Relaxed structures: Bi(0001) on Al-ended Ti2AlC(0001) (211 MAX structure)

The metal film is strained to fit the substrate, and the learned potential PET-MAD placed it. DFT then relaxed the substrate's upper half and the film's two nearest planes, with the rest of the film rigid.

The strained film alone (42 Bi atoms), relaxed in r2SCAN+rVV10:
42
Lattice="7.6235 -2.6409 0 7.6235 13.2043 0 0 0 34.7354" pbc="T T F"
Bi 7.962 -0.606 19.388
Bi 4.705 2.804 19.388
Bi 5.826 6.957 19.378
Bi 10.174 7.693 19.403
Bi 9.067 3.545 19.451
Bi 6.918 11.075 19.461
Bi 11.224 11.858 19.459
Bi 5.528 0.354 21.042
Bi 2.236 3.693 21.044
Bi 6.582 4.497 21.039
Bi 11.004 5.229 21.04
Bi 1.153 -0.396 21.082
Bi 7.715 8.588 21.065
Bi 12.056 9.377 21.058
Bi 6.488 -2.117 23.561
Bi 3.221 1.279 23.561
Bi 7.577 2.033 23.561
Bi 4.31 5.429 23.561
Bi 8.666 6.183 23.561
Bi 13.023 6.938 23.561
Bi 9.755 10.333 23.561
Bi 3.947 -1.236 25.173
Bi 8.303 -0.482 25.173
Bi 5.036 2.914 25.173
Bi 9.392 3.668 25.173
Bi 6.125 7.063 25.173
Bi 10.481 7.818 25.173
Bi 7.214 11.213 25.173
Bi 1.406 -0.356 27.572
Bi 5.762 0.398 27.572
Bi 2.495 3.794 27.572
Bi 6.851 4.548 27.572
Bi 11.208 5.303 27.572
Bi 7.94 8.698 27.572
Bi 12.297 9.453 27.572
Bi 6.488 -2.117 29.184
Bi 3.221 1.279 29.184
Bi 7.577 2.033 29.184
Bi 4.31 5.429 29.184
Bi 8.666 6.183 29.184
Bi 13.023 6.938 29.184
Bi 9.755 10.333 29.184

The substrate's slab alone (30 Al, 30 C and 60 Ti atoms), relaxed in r2SCAN+rVV10:
120
Lattice="7.6235 -2.6409 0 7.6235 13.2043 0 0 0 34.7354" pbc="T T F"
Ti 4.574 -0.88 5.5
Ti 7.623 -0.88 5.5
Ti 3.049 1.761 5.5
Ti 6.098 1.761 5.5
Ti 9.148 1.761 5.5
Ti 4.574 4.401 5.5
Ti 7.623 4.401 5.5
Ti 10.672 4.401 5.5
Ti 6.098 7.042 5.5
Ti 9.148 7.042 5.5
Ti 12.197 7.042 5.5
Ti 7.623 9.683 5.5
Ti 10.672 9.683 5.5
Ti 13.722 9.683 5.5
Ti 9.148 12.324 5.5
C -0.001 0 6.618
C 3.049 0 6.618
C 6.098 0 6.618
C 1.524 2.641 6.618
C 4.574 2.641 6.618
C 7.623 2.641 6.618
C 3.049 5.281 6.618
C 6.098 5.281 6.618
C 9.148 5.281 6.618
C 4.574 7.922 6.618
C 7.623 7.922 6.618
C 10.672 7.922 6.618
C 6.098 10.563 6.618
C 9.148 10.563 6.618
C 12.197 10.563 6.618
Ti 6.098 -1.761 7.792
Ti 1.524 0.88 7.792
Ti 4.573 0.88 7.792
Ti 7.623 0.88 7.792
Ti 3.049 3.52 7.792
Ti 6.098 3.52 7.792
Ti 9.148 3.52 7.792
Ti 4.573 6.161 7.792
Ti 7.623 6.161 7.792
Ti 10.672 6.161 7.792
Ti 6.098 8.802 7.792
Ti 9.148 8.802 7.792
Ti 12.197 8.802 7.792
Ti 7.623 11.443 7.792
Ti 10.672 11.443 7.792
Al 4.574 -0.88 10.059
Al 7.624 -0.88 10.059
Al 3.049 1.761 10.059
Al 6.099 1.761 10.059
Al 9.148 1.761 10.059
Al 4.574 4.401 10.059
Al 7.624 4.401 10.059
Al 10.673 4.401 10.059
Al 6.099 7.042 10.059
Al 9.148 7.042 10.059
Al 12.198 7.042 10.059
Al 7.624 9.683 10.059
Al 10.673 9.683 10.059
Al 13.722 9.683 10.059
Al 9.148 12.324 10.059
Ti 6.099 -1.76 12.334
Ti 1.525 0.88 12.334
Ti 4.574 0.88 12.334
Ti 7.624 0.88 12.334
Ti 3.049 3.521 12.334
Ti 6.099 3.521 12.334
Ti 9.148 3.521 12.334
Ti 4.574 6.162 12.334
Ti 7.624 6.162 12.334
Ti 10.673 6.162 12.334
Ti 6.099 8.803 12.334
Ti 9.148 8.803 12.334
Ti 12.198 8.803 12.334
Ti 7.624 11.444 12.334
Ti 10.673 11.444 12.334
C 0 0 13.472
C 3.049 0 13.472
C 6.098 0 13.472
C 1.524 2.641 13.472
C 4.574 2.641 13.472
C 7.623 2.641 13.472
C 3.049 5.282 13.472
C 6.098 5.282 13.472
C 9.148 5.282 13.472
C 4.574 7.923 13.472
C 7.623 7.923 13.472
C 10.673 7.923 13.472
C 6.098 10.564 13.472
C 9.148 10.564 13.472
C 12.197 10.564 13.472
Ti 4.573 -0.88 14.634
Ti 7.623 -0.88 14.634
Ti 3.049 1.761 14.634
Ti 6.098 1.761 14.634
Ti 9.148 1.761 14.634
Ti 4.574 4.402 14.634
Ti 7.623 4.402 14.634
Ti 10.672 4.402 14.634
Ti 6.098 7.043 14.634
Ti 9.148 7.042 14.634
Ti 12.197 7.043 14.634
Ti 7.623 9.683 14.634
Ti 10.672 9.683 14.634
Ti 13.722 9.683 14.634
Ti 9.148 12.324 14.634
Al 6.098 -1.76 16.864
Al 1.524 0.881 16.864
Al 4.574 0.881 16.864
Al 7.623 0.881 16.864
Al 3.049 3.521 16.864
Al 6.098 3.521 16.864
Al 9.148 3.521 16.864
Al 4.574 6.162 16.864
Al 7.623 6.162 16.864
Al 10.673 6.162 16.864
Al 6.098 8.803 16.864
Al 9.148 8.803 16.864
Al 12.197 8.803 16.864
Al 7.623 11.444 16.864
Al 10.673 11.444 16.864

The strained film alone (42 Bi atoms), relaxed in r2SCAN+rVV10:
42
Lattice="7.6235 -2.6409 0 7.6235 13.2043 0 0 0 34.7354" pbc="T T F"
Bi 7.701 -0.612 18.967
Bi 4.433 2.783 18.967
Bi 8.79 3.538 18.967
Bi 5.522 6.933 18.967
Bi 9.879 7.688 18.967
Bi 6.611 11.083 18.967
Bi 10.968 11.838 18.967
Bi 5.239 0.318 20.598
Bi 9.595 1.072 20.598
Bi 6.328 4.468 20.598
Bi 10.684 5.222 20.598
Bi 7.417 8.618 20.598
Bi 11.773 9.372 20.598
Bi 8.506 12.768 20.598
Bi 6.241 -2.118 23.171
Bi 2.973 1.277 23.171
Bi 7.33 2.032 23.171
Bi 4.062 5.427 23.171
Bi 8.419 6.181 23.171
Bi 12.775 6.936 23.171
Bi 9.508 10.331 23.171
Bi 3.699 -1.238 24.784
Bi 8.056 -0.484 24.784
Bi 4.788 2.912 24.784
Bi 9.145 3.666 24.784
Bi 5.878 7.062 24.784
Bi 10.234 7.816 24.784
Bi 6.967 11.212 24.784
Bi 1.158 -0.358 27.182
Bi 5.515 0.397 27.182
Bi 2.247 3.792 27.182
Bi 6.604 4.547 27.182
Bi 10.96 5.301 27.182
Bi 7.693 8.697 27.182
Bi 12.049 9.451 27.182
Bi 6.241 -2.118 28.795
Bi 2.973 1.277 28.795
Bi 7.33 2.032 28.795
Bi 4.062 5.427 28.795
Bi 8.419 6.181 28.795
Bi 12.775 6.936 28.795
Bi 9.508 10.331 28.795
